Relaxed surfaces of TiS5 (Cmcm)

Miller indices refer to the conventional cell with roughly a = 3.4 Å, b = 13.7 Å, c = 11.4 Å. A slab's termination, or an adsorbate's site, needn't be the most stable one. Unless it was free, the lattice is the bulk crystal's, which may come from another functional.

A (010) slab with H added as an adsorbate (1 H, 40 S and 8 Ti atoms, net moment 0.2 μB), relaxed in RPBE with the first 28 atoms held:
49
Lattice="6.6915 0 0 0 11.3595 0 0 0 25.9781" pbc="T T F"
S 0 7.482 5.148
S 3.346 7.482 5.148
S 0 9.557 5.148
S 3.346 9.557 5.148
Ti 1.673 8.52 6.666
Ti 5.019 8.52 6.666
S 1.673 2.84 6.802
S 5.019 2.84 6.802
S 0 0.683 7.285
S 3.346 0.683 7.285
S 0 4.997 7.285
S 3.346 4.997 7.285
S 1.673 6.362 8.006
S 5.019 6.362 8.006
S 1.673 10.677 8.006
S 5.019 10.677 8.006
S 0 8.52 8.489
S 3.346 8.52 8.489
Ti 0 2.84 8.625
Ti 3.346 2.84 8.625
S 1.673 1.802 10.144
S 5.019 1.802 10.144
S 1.673 3.877 10.144
S 5.019 3.877 10.144
S 1.673 7.482 13.334
S 5.019 7.482 13.334
S 1.673 9.557 13.334
S 5.019 9.557 13.334
S 3.294 3.152 14.803
S 6.619 3.154 14.813
Ti 3.346 8.49 14.86
Ti 6.675 8.562 14.854
S 1.537 0.851 15.166
S 4.96 0.687 15.312
S 2.077 4.964 15.317
S 5.378 4.959 15.318
S 0.096 10.986 15.95
S 3.361 6.314 16.166
S 6.599 6.408 16.204
S 3.719 10.54 16.267
Ti 1.667 2.895 16.656
Ti 5.019 2.882 16.675
S 4.973 8.856 16.727
S 1.612 8.802 16.755
H 1.632 7.647 17.481
S 3.32 1.805 18.15
S 6.682 1.83 18.169
S 0.015 3.905 18.198
S 3.364 3.877 18.214

A (010) slab with H added as an adsorbate (1 H, 40 S and 8 Ti atoms, net moment 0.3 μB), relaxed in RPBE with the first 28 atoms held:
49
Lattice="6.6915 0 0 0 11.3595 0 0 0 25.9781" pbc="T T F"
S 0 7.482 5.148
S 3.346 7.482 5.148
S 0 9.557 5.148
S 3.346 9.557 5.148
Ti 1.673 8.52 6.666
Ti 5.019 8.52 6.666
S 1.673 2.84 6.802
S 5.019 2.84 6.802
S 0 0.683 7.285
S 3.346 0.683 7.285
S 0 4.997 7.285
S 3.346 4.997 7.285
S 1.673 6.362 8.006
S 5.019 6.362 8.006
S 1.673 10.677 8.006
S 5.019 10.677 8.006
S 0 8.52 8.489
S 3.346 8.52 8.489
Ti 0 2.84 8.625
Ti 3.346 2.84 8.625
S 1.673 1.802 10.144
S 5.019 1.802 10.144
S 1.673 3.877 10.144
S 5.019 3.877 10.144
S 1.673 7.482 13.334
S 5.019 7.482 13.334
S 1.673 9.557 13.334
S 5.019 9.557 13.334
S 3.299 3.205 14.72
S 6.56 3.158 14.799
Ti 3.343 8.529 14.842
Ti 6.688 8.523 14.853
S 1.571 0.741 15.229
S 4.938 0.723 15.309
S 2.088 5.006 15.254
S 5.406 4.948 15.392
S 3.283 6.393 16.219
S 3.728 10.63 16.187
S 0.403 10.653 16.185
S 6.645 6.363 16.283
Ti 1.664 2.911 16.48
Ti 4.907 2.807 16.644
S 1.577 8.86 16.7
S 4.92 8.861 16.708
S 3.095 1.842 18.138
S 3.251 3.908 18.128
S 6.626 3.589 18.288
H 0.74 1.075 18.603
S 6.199 1.608 18.841

A (010) slab (40 S and 8 Ti atoms), relaxed in RPBE with the first 28 atoms held:
48
Lattice="6.6915 0 0 0 11.3595 0 0 0 25.9781" pbc="T T F"
S 0 7.482 5.148
S 3.346 7.482 5.148
S 0 9.557 5.148
S 3.346 9.557 5.148
Ti 1.673 8.52 6.666
Ti 5.019 8.52 6.666
S 1.673 2.84 6.802
S 5.019 2.84 6.802
S 0 0.683 7.285
S 3.346 0.683 7.285
S 0 4.997 7.285
S 3.346 4.997 7.285
S 1.673 6.362 8.006
S 5.019 6.362 8.006
S 1.673 10.677 8.006
S 5.019 10.677 8.006
S 0 8.52 8.489
S 3.346 8.52 8.489
Ti 0 2.84 8.625
Ti 3.346 2.84 8.625
S 1.673 1.802 10.144
S 5.019 1.802 10.144
S 1.673 3.877 10.144
S 5.019 3.877 10.144
S 1.673 7.482 13.334
S 5.019 7.482 13.334
S 1.673 9.557 13.334
S 5.019 9.557 13.334
S 3.239 2.476 14.819
S 6.584 2.478 14.821
Ti 0.001 8.507 14.836
Ti 3.347 8.507 14.836
S 1.599 4.943 15.25
S 4.947 4.943 15.252
S 2.054 0.69 15.358
S 5.401 0.69 15.361
S 0.379 6.373 16.144
S 3.726 6.373 16.146
S 3.28 10.624 16.248
S 6.627 10.624 16.25
Ti 1.672 2.824 16.658
Ti 5.019 2.825 16.661
S 1.566 8.162 16.679
S 4.911 8.163 16.68
S 3.285 3.887 18.148
S 6.632 3.887 18.149
S 0.055 1.808 18.186
S 3.399 1.808 18.186

A (010) slab with C added as an adsorbate (1 C, 40 S and 8 Ti atoms), relaxed in RPBE with the first 28 atoms held:
49
Lattice="6.6915 0 0 0 11.3595 0 0 0 25.9781" pbc="T T F"
S 0 7.482 5.148
S 3.346 7.482 5.148
S 0 9.557 5.148
S 3.346 9.557 5.148
Ti 1.673 8.52 6.666
Ti 5.019 8.52 6.666
S 1.673 2.84 6.802
S 5.019 2.84 6.802
S 0 0.683 7.285
S 3.346 0.683 7.285
S 0 4.997 7.285
S 3.346 4.997 7.285
S 1.673 6.362 8.006
S 5.019 6.362 8.006
S 1.673 10.677 8.006
S 5.019 10.677 8.006
S 0 8.52 8.489
S 3.346 8.52 8.489
Ti 0 2.84 8.625
Ti 3.346 2.84 8.625
S 1.673 1.802 10.144
S 5.019 1.802 10.144
S 1.673 3.877 10.144
S 5.019 3.877 10.144
S 1.673 7.482 13.334
S 5.019 7.482 13.334
S 1.673 9.557 13.334
S 5.019 9.557 13.334
S 6.604 2.966 14.654
S 3.117 3.469 14.684
S 5.296 1.325 14.835
Ti 3.373 8.596 14.848
Ti 6.674 8.576 14.816
S 1.781 0.638 15.177
S 1.857 4.973 15.395
S 5.107 5.409 15.662
S 0.086 10.848 15.947
S 3.408 10.898 15.86
S 3.471 6.391 16.291
Ti 1.661 2.849 16.575
Ti 5.025 3.07 16.556
C 0.041 8.049 16.892
S 5.104 8.83 16.858
S 1.445 9.152 16.874
S 0.579 6.577 17.595
S 3.407 1.752 17.881
S 6.66 1.757 17.968
S 6.686 3.855 18.121
S 3.301 3.81 18.194

A (010) slab with C added as an adsorbate (1 C, 40 S and 8 Ti atoms), relaxed in RPBE with the first 28 atoms held:
49
Lattice="6.6915 0 0 0 11.3595 0 0 0 25.9781" pbc="T T F"
S 0 7.482 5.148
S 3.346 7.482 5.148
S 0 9.557 5.148
S 3.346 9.557 5.148
Ti 1.673 8.52 6.666
Ti 5.019 8.52 6.666
S 1.673 2.84 6.802
S 5.019 2.84 6.802
S 0 0.683 7.285
S 3.346 0.683 7.285
S 0 4.997 7.285
S 3.346 4.997 7.285
S 1.673 6.362 8.006
S 5.019 6.362 8.006
S 1.673 10.677 8.006
S 5.019 10.677 8.006
S 0 8.52 8.489
S 3.346 8.52 8.489
Ti 0 2.84 8.625
Ti 3.346 2.84 8.625
S 1.673 1.802 10.144
S 5.019 1.802 10.144
S 1.673 3.877 10.144
S 5.019 3.877 10.144
S 1.673 7.482 13.334
S 5.019 7.482 13.334
S 1.673 9.557 13.334
S 5.019 9.557 13.334
S 3.254 2.536 14.614
S 6.675 2.686 14.635
Ti 3.33 8.532 14.802
S 4.662 4.806 14.873
Ti 0.018 8.532 14.908
S 2.015 0.785 15.092
S 5.299 0.638 15.211
S 1.623 5.078 15.281
S 3.399 6.129 15.889
S 3.426 10.783 15.978
S 6.663 10.777 16.127
S 6.655 6.32 16.179
Ti 5.011 2.802 16.428
Ti 1.662 2.837 16.491
C 0.322 7.869 16.937
S 1.797 8.758 16.911
S 5.348 8.284 17.241
S 0.023 1.799 17.981
S 3.378 1.776 17.971
S 3.325 3.856 17.969
S 6.622 3.887 17.952

A (010) slab with C added as an adsorbate (1 C, 40 S and 8 Ti atoms), relaxed in RPBE with the first 28 atoms held:
49
Lattice="6.6915 0 0 0 11.3595 0 0 0 25.9781" pbc="T T F"
S 0 7.482 5.148
S 3.346 7.482 5.148
S 0 9.557 5.148
S 3.346 9.557 5.148
Ti 1.673 8.52 6.666
Ti 5.019 8.52 6.666
S 1.673 2.84 6.802
S 5.019 2.84 6.802
S 0 0.683 7.285
S 3.346 0.683 7.285
S 0 4.997 7.285
S 3.346 4.997 7.285
S 1.673 6.362 8.006
S 5.019 6.362 8.006
S 1.673 10.677 8.006
S 5.019 10.677 8.006
S 0 8.52 8.489
S 3.346 8.52 8.489
Ti 0 2.84 8.625
Ti 3.346 2.84 8.625
S 1.673 1.802 10.144
S 5.019 1.802 10.144
S 1.673 3.877 10.144
S 5.019 3.877 10.144
S 1.673 7.482 13.334
S 5.019 7.482 13.334
S 1.673 9.557 13.334
S 5.019 9.557 13.334
S 0.074 2.64 14.504
S 3.245 2.643 14.506
S 5.039 4.636 14.84
S 1.658 1.039 14.898
Ti 3.38 8.542 14.858
Ti 6.658 8.543 14.859
S 1.648 4.937 15.088
S 5.009 0.486 15.215
S 3.126 6.279 16.05
S 3.418 10.736 16.028
S 6.637 10.754 16.003
S 0.181 6.282 16.058
Ti 5.009 2.763 16.342
Ti 1.66 2.866 16.441
C 1.66 7.169 16.525
S 5.028 8.344 16.666
S 1.675 8.781 17.009
S 6.685 1.749 17.875
S 3.325 1.757 17.878
S 3.381 3.84 17.921
S 6.636 3.832 17.93

A (010) slab with C added as an adsorbate (1 C, 40 S and 8 Ti atoms), relaxed in RPBE with the first 28 atoms held:
49
Lattice="6.6915 0 0 0 11.3595 0 0 0 25.9781" pbc="T T F"
S 0 7.482 5.148
S 3.346 7.482 5.148
S 0 9.557 5.148
S 3.346 9.557 5.148
Ti 1.673 8.52 6.666
Ti 5.019 8.52 6.666
S 1.673 2.84 6.802
S 5.019 2.84 6.802
S 0 0.683 7.285
S 3.346 0.683 7.285
S 0 4.997 7.285
S 3.346 4.997 7.285
S 1.673 6.362 8.006
S 5.019 6.362 8.006
S 1.673 10.677 8.006
S 5.019 10.677 8.006
S 0 8.52 8.489
S 3.346 8.52 8.489
Ti 0 2.84 8.625
Ti 3.346 2.84 8.625
S 1.673 1.802 10.144
S 5.019 1.802 10.144
S 1.673 3.877 10.144
S 5.019 3.877 10.144
S 1.673 7.482 13.334
S 5.019 7.482 13.334
S 1.673 9.557 13.334
S 5.019 9.557 13.334
S 6.568 3.146 14.823
S 3.222 3.213 14.819
Ti 0.001 8.518 14.827
Ti 3.347 8.532 14.835
S 1.577 0.701 15.213
S 2.021 4.976 15.344
S 5.418 4.963 15.331
S 4.963 0.748 15.42
S 3.259 6.391 16.224
S 6.612 6.4 16.246
S 0.398 10.637 16.153
S 3.714 10.633 16.23
Ti 1.649 2.809 16.695
Ti 4.923 2.892 16.66
S 1.569 8.835 16.666
S 4.905 8.853 16.697
C 2.743 1.602 18.089
S 6.678 3.698 18.125
S 3.471 4.163 18.151
S 1.221 1.277 18.631
S 4.072 2.307 19

A (010) slab (40 S and 8 Ti atoms), relaxed in RPBE with the first 28 atoms held:
48
Lattice="6.6915 0 0 0 11.3595 0 0 0 25.9781" pbc="T T F"
S 0 7.482 5.148
S 3.346 7.482 5.148
S 0 9.557 5.148
S 3.346 9.557 5.148
Ti 1.673 8.52 6.666
Ti 5.019 8.52 6.666
S 1.673 2.84 6.802
S 5.019 2.84 6.802
S 0 0.683 7.285
S 3.346 0.683 7.285
S 0 4.997 7.285
S 3.346 4.997 7.285
S 1.673 6.362 8.006
S 5.019 6.362 8.006
S 1.673 10.677 8.006
S 5.019 10.677 8.006
S 0 8.52 8.489
S 3.346 8.52 8.489
Ti 0 2.84 8.625
Ti 3.346 2.84 8.625
S 1.673 1.802 10.144
S 5.019 1.802 10.144
S 1.673 3.877 10.144
S 5.019 3.877 10.144
S 1.673 7.482 13.334
S 5.019 7.482 13.334
S 1.673 9.557 13.334
S 5.019 9.557 13.334
S 6.286 2.513 14.558
S 2.941 3.172 14.558
Ti 3.343 8.439 14.839
Ti 6.687 8.601 14.839
S 5.044 0.924 15.095
S 1.699 4.758 15.101
S 1.59 0.626 15.267
S 4.938 5.051 15.272
S 3.428 6.159 15.987
S 0.077 10.885 15.98
S 0.27 6.749 16.409
S 3.618 10.297 16.402
Ti 1.519 2.779 16.517
Ti 4.865 2.896 16.518
S 1.59 8.37 16.715
S 4.936 8.676 16.715
S 3.206 1.759 17.943
S 6.552 3.91 17.946
S 6.518 1.823 18.045
S 3.172 3.846 18.051

A (010) slab with N added as an adsorbate (1 N, 40 S and 8 Ti atoms, net moment 1 μB), relaxed in RPBE with the first 28 atoms held:
49
Lattice="6.6915 0 0 0 11.3595 0 0 0 25.9781" pbc="T T F"
S 0 7.482 5.148
S 3.346 7.482 5.148
S 0 9.557 5.148
S 3.346 9.557 5.148
Ti 1.673 8.52 6.666
Ti 5.019 8.52 6.666
S 1.673 2.84 6.802
S 5.019 2.84 6.802
S 0 0.683 7.285
S 3.346 0.683 7.285
S 0 4.997 7.285
S 3.346 4.997 7.285
S 1.673 6.362 8.006
S 5.019 6.362 8.006
S 1.673 10.677 8.006
S 5.019 10.677 8.006
S 0 8.52 8.489
S 3.346 8.52 8.489
Ti 0 2.84 8.625
Ti 3.346 2.84 8.625
S 1.673 1.802 10.144
S 5.019 1.802 10.144
S 1.673 3.877 10.144
S 5.019 3.877 10.144
S 1.673 7.482 13.334
S 5.019 7.482 13.334
S 1.673 9.557 13.334
S 5.019 9.557 13.334
S 0.147 2.468 14.689
S 3.511 2.456 14.678
Ti 3.339 8.528 14.809
Ti 0 8.515 14.851
S 5.181 4.826 15.141
S 1.866 4.937 15.07
S 1.319 0.71 15.201
S 4.662 0.675 15.236
S 6.363 6.227 16.129
S 2.996 6.362 16.069
S 0.152 10.637 16.19
S 3.425 10.656 16.157
Ti 1.734 2.815 16.514
Ti 5.073 2.781 16.546
S 1.816 8.103 16.665
S 5.175 8.507 16.898
N 5.402 6.895 17.356
S 0.133 3.856 18.018
S 3.474 3.859 18.03
S 0.011 1.775 18.052
S 3.322 1.781 18.052

A (010) slab with N added as an adsorbate (1 N, 40 S and 8 Ti atoms), relaxed in RPBE with the first 28 atoms held:
49
Lattice="6.6915 0 0 0 11.3595 0 0 0 25.9781" pbc="T T F"
S 0 7.482 5.148
S 3.346 7.482 5.148
S 0 9.557 5.148
S 3.346 9.557 5.148
Ti 1.673 8.52 6.666
Ti 5.019 8.52 6.666
S 1.673 2.84 6.802
S 5.019 2.84 6.802
S 0 0.683 7.285
S 3.346 0.683 7.285
S 0 4.997 7.285
S 3.346 4.997 7.285
S 1.673 6.362 8.006
S 5.019 6.362 8.006
S 1.673 10.677 8.006
S 5.019 10.677 8.006
S 0 8.52 8.489
S 3.346 8.52 8.489
Ti 0 2.84 8.625
Ti 3.346 2.84 8.625
S 1.673 1.802 10.144
S 5.019 1.802 10.144
S 1.673 3.877 10.144
S 5.019 3.877 10.144
S 1.673 7.482 13.334
S 5.019 7.482 13.334
S 1.673 9.557 13.334
S 5.019 9.557 13.334
Ti 6.676 8.477 14.82
S 3.213 2.771 14.936
Ti 3.342 8.493 14.88
S 0.008 2.691 14.969
S 1.788 4.555 15.213
S 5.038 5.026 15.347
S 4.85 0.702 15.433
S 3.298 6.168 16.009
S 6.547 6.335 16.109
S 1.468 0.217 16.205
S 3.419 10.713 16.253
S 1.635 8.312 16.649
S 5.105 8.48 16.624
Ti 4.997 2.855 16.729
Ti 1.633 2.682 16.852
S 0.01 4.005 18.164
S 3.342 3.955 18.191
S 3.336 1.894 18.415
S 6.556 1.959 18.444
S 0.93 10.134 18.378
N 1.809 10.25 19.555

A (010) slab with N added as an adsorbate (1 N, 40 S and 8 Ti atoms, net moment 0.3 μB), relaxed in RPBE with the first 28 atoms held:
49
Lattice="6.6915 0 0 0 11.3595 0 0 0 25.9781" pbc="T T F"
S 0 7.482 5.148
S 3.346 7.482 5.148
S 0 9.557 5.148
S 3.346 9.557 5.148
Ti 1.673 8.52 6.666
Ti 5.019 8.52 6.666
S 1.673 2.84 6.802
S 5.019 2.84 6.802
S 0 0.683 7.285
S 3.346 0.683 7.285
S 0 4.997 7.285
S 3.346 4.997 7.285
S 1.673 6.362 8.006
S 5.019 6.362 8.006
S 1.673 10.677 8.006
S 5.019 10.677 8.006
S 0 8.52 8.489
S 3.346 8.52 8.489
Ti 0 2.84 8.625
Ti 3.346 2.84 8.625
S 1.673 1.802 10.144
S 5.019 1.802 10.144
S 1.673 3.877 10.144
S 5.019 3.877 10.144
S 1.673 7.482 13.334
S 5.019 7.482 13.334
S 1.673 9.557 13.334
S 5.019 9.557 13.334
Ti 6.664 8.463 14.832
S 3.291 2.357 14.924
S 0.004 2.721 14.88
Ti 3.334 8.489 14.888
S 1.405 4.329 15.06
S 4.89 5.097 15.317
S 4.614 0.716 15.45
S 3.239 6.226 15.989
S 6.51 6.286 16.064
S 1.353 0.169 16.296
S 3.289 10.609 16.361
S 5.153 8.643 16.615
Ti 4.905 2.894 16.724
S 1.654 8.279 16.674
Ti 1.568 2.649 16.814
S 3.211 4.055 18.026
S 6.613 4.021 18.118
S 6.496 1.963 18.377
S 0.831 10.045 18.449
S 3.284 2.013 18.453
N 1.634 10.189 19.674

A (010) slab with N added as an adsorbate (1 N, 40 S and 8 Ti atoms), relaxed in RPBE with the first 28 atoms held:
49
Lattice="6.6915 0 0 0 11.3595 0 0 0 25.9781" pbc="T T F"
S 0 7.482 5.148
S 3.346 7.482 5.148
S 0 9.557 5.148
S 3.346 9.557 5.148
Ti 1.673 8.52 6.666
Ti 5.019 8.52 6.666
S 1.673 2.84 6.802
S 5.019 2.84 6.802
S 0 0.683 7.285
S 3.346 0.683 7.285
S 0 4.997 7.285
S 3.346 4.997 7.285
S 1.673 6.362 8.006
S 5.019 6.362 8.006
S 1.673 10.677 8.006
S 5.019 10.677 8.006
S 0 8.52 8.489
S 3.346 8.52 8.489
Ti 0 2.84 8.625
Ti 3.346 2.84 8.625
S 1.673 1.802 10.144
S 5.019 1.802 10.144
S 1.673 3.877 10.144
S 5.019 3.877 10.144
S 1.673 7.482 13.334
S 5.019 7.482 13.334
S 1.673 9.557 13.334
S 5.019 9.557 13.334
S 3.3 3.187 14.826
Ti 0.001 8.521 14.84
Ti 3.347 8.528 14.839
S 6.584 3.126 14.857
S 1.529 0.717 15.152
S 2.086 4.957 15.283
S 5.435 4.958 15.41
S 4.936 0.765 15.47
S 3.278 6.377 16.21
S 0.406 10.64 16.16
S 6.651 6.397 16.283
S 3.718 10.609 16.265
Ti 1.654 2.802 16.576
Ti 4.968 2.875 16.724
S 1.571 8.843 16.681
S 4.908 8.846 16.713
N 2.222 1.45 18.055
S 3.443 4.122 18.141
S 0.072 3.646 18.35
S 0.638 1.599 18.703
S 3.581 2.147 18.863

A (010) slab with O added as an adsorbate (1 O, 40 S and 8 Ti atoms), relaxed in RPBE with the first 28 atoms held:
49
Lattice="6.6915 0 0 0 11.3595 0 0 0 25.9781" pbc="T T F"
S 0 7.482 5.148
S 3.346 7.482 5.148
S 0 9.557 5.148
S 3.346 9.557 5.148
Ti 1.673 8.52 6.666
Ti 5.019 8.52 6.666
S 1.673 2.84 6.802
S 5.019 2.84 6.802
S 0 0.683 7.285
S 3.346 0.683 7.285
S 0 4.997 7.285
S 3.346 4.997 7.285
S 1.673 6.362 8.006
S 5.019 6.362 8.006
S 1.673 10.677 8.006
S 5.019 10.677 8.006
S 0 8.52 8.489
S 3.346 8.52 8.489
Ti 0 2.84 8.625
Ti 3.346 2.84 8.625
S 1.673 1.802 10.144
S 5.019 1.802 10.144
S 1.673 3.877 10.144
S 5.019 3.877 10.144
S 1.673 7.482 13.334
S 5.019 7.482 13.334
S 1.673 9.557 13.334
S 5.019 9.557 13.334
Ti 3.346 8.496 14.841
Ti 0 8.482 14.874
S 0.001 2.73 15.027
S 3.346 2.803 15.014
S 1.683 4.962 15.41
S 5.007 4.964 15.411
S 1.688 0.706 15.554
S 5.008 0.706 15.555
S 0 6.336 16.133
S 3.346 6.325 16.126
S 3.344 10.638 16.25
S 0 10.728 16.308
S 1.686 8.36 16.656
S 5.006 8.361 16.656
Ti 1.669 2.882 16.851
Ti 5.023 2.882 16.851
O 0.001 10.729 17.795
S 3.345 3.958 18.337
S 0 4.057 18.265
S 3.346 1.883 18.382
S 0 1.987 18.456

A (010) slab with CO added as an adsorbate (1 C, 1 O, 40 S and 8 Ti atoms), relaxed in RPBE with the first 28 atoms held:
50
Lattice="6.6915 0 0 0 11.3595 0 0 0 25.9781" pbc="T T F"
S 0 7.482 5.148
S 3.346 7.482 5.148
S 0 9.557 5.148
S 3.346 9.557 5.148
Ti 1.673 8.52 6.666
Ti 5.019 8.52 6.666
S 1.673 2.84 6.802
S 5.019 2.84 6.802
S 0 0.683 7.285
S 3.346 0.683 7.285
S 0 4.997 7.285
S 3.346 4.997 7.285
S 1.673 6.362 8.006
S 5.019 6.362 8.006
S 1.673 10.677 8.006
S 5.019 10.677 8.006
S 0 8.52 8.489
S 3.346 8.52 8.489
Ti 0 2.84 8.625
Ti 3.346 2.84 8.625
S 1.673 1.802 10.144
S 5.019 1.802 10.144
S 1.673 3.877 10.144
S 5.019 3.877 10.144
S 1.673 7.482 13.334
S 5.019 7.482 13.334
S 1.673 9.557 13.334
S 5.019 9.557 13.334
Ti 0 8.52 14.852
Ti 3.346 8.52 14.852
S 0 2.841 15.009
S 3.346 2.841 15.009
S 1.673 0.687 15.487
S 5.019 0.687 15.487
S 1.673 4.994 15.488
S 5.019 4.994 15.488
S 0 6.368 16.2
S 3.346 6.368 16.2
S 0 10.673 16.199
S 3.346 10.673 16.199
S 1.673 8.521 16.677
S 5.019 8.521 16.677
Ti 1.673 2.84 16.833
Ti 5.019 2.84 16.833
S 3.346 1.801 18.35
S 0 1.802 18.351
S 0 3.878 18.351
S 3.346 3.877 18.352
O 1.584 2.83 22.369
C 2.444 2.189 22.756

A (010) slab (40 S and 8 Ti atoms), relaxed in RPBE with the first 28 atoms held:
48
Lattice="6.6915 0 0 0 11.3595 0 0 0 25.9781" pbc="T T F"
S 0 7.482 5.148
S 3.346 7.482 5.148
S 0 9.557 5.148
S 3.346 9.557 5.148
Ti 1.673 8.52 6.666
Ti 5.019 8.52 6.666
S 1.673 2.84 6.802
S 5.019 2.84 6.802
S 0 0.683 7.285
S 3.346 0.683 7.285
S 0 4.997 7.285
S 3.346 4.997 7.285
S 1.673 6.362 8.006
S 5.019 6.362 8.006
S 1.673 10.677 8.006
S 5.019 10.677 8.006
S 0 8.52 8.489
S 3.346 8.52 8.489
Ti 0 2.84 8.625
Ti 3.346 2.84 8.625
S 1.673 1.802 10.144
S 5.019 1.802 10.144
S 1.673 3.877 10.144
S 5.019 3.877 10.144
S 1.673 7.482 13.334
S 5.019 7.482 13.334
S 1.673 9.557 13.334
S 5.019 9.557 13.334
Ti 0 8.52 14.852
Ti 3.346 8.52 14.852
S 0 2.841 15.009
S 3.346 2.841 15.009
S 1.673 0.687 15.487
S 5.019 0.687 15.487
S 1.673 4.994 15.488
S 5.019 4.994 15.488
S 0 6.368 16.2
S 3.346 6.368 16.2
S 0 10.673 16.199
S 3.346 10.673 16.199
S 1.673 8.521 16.677
S 5.019 8.521 16.677
Ti 1.673 2.84 16.833
Ti 5.019 2.84 16.833
S 3.346 1.801 18.35
S 0 1.802 18.351
S 0 3.878 18.351
S 3.346 3.877 18.352
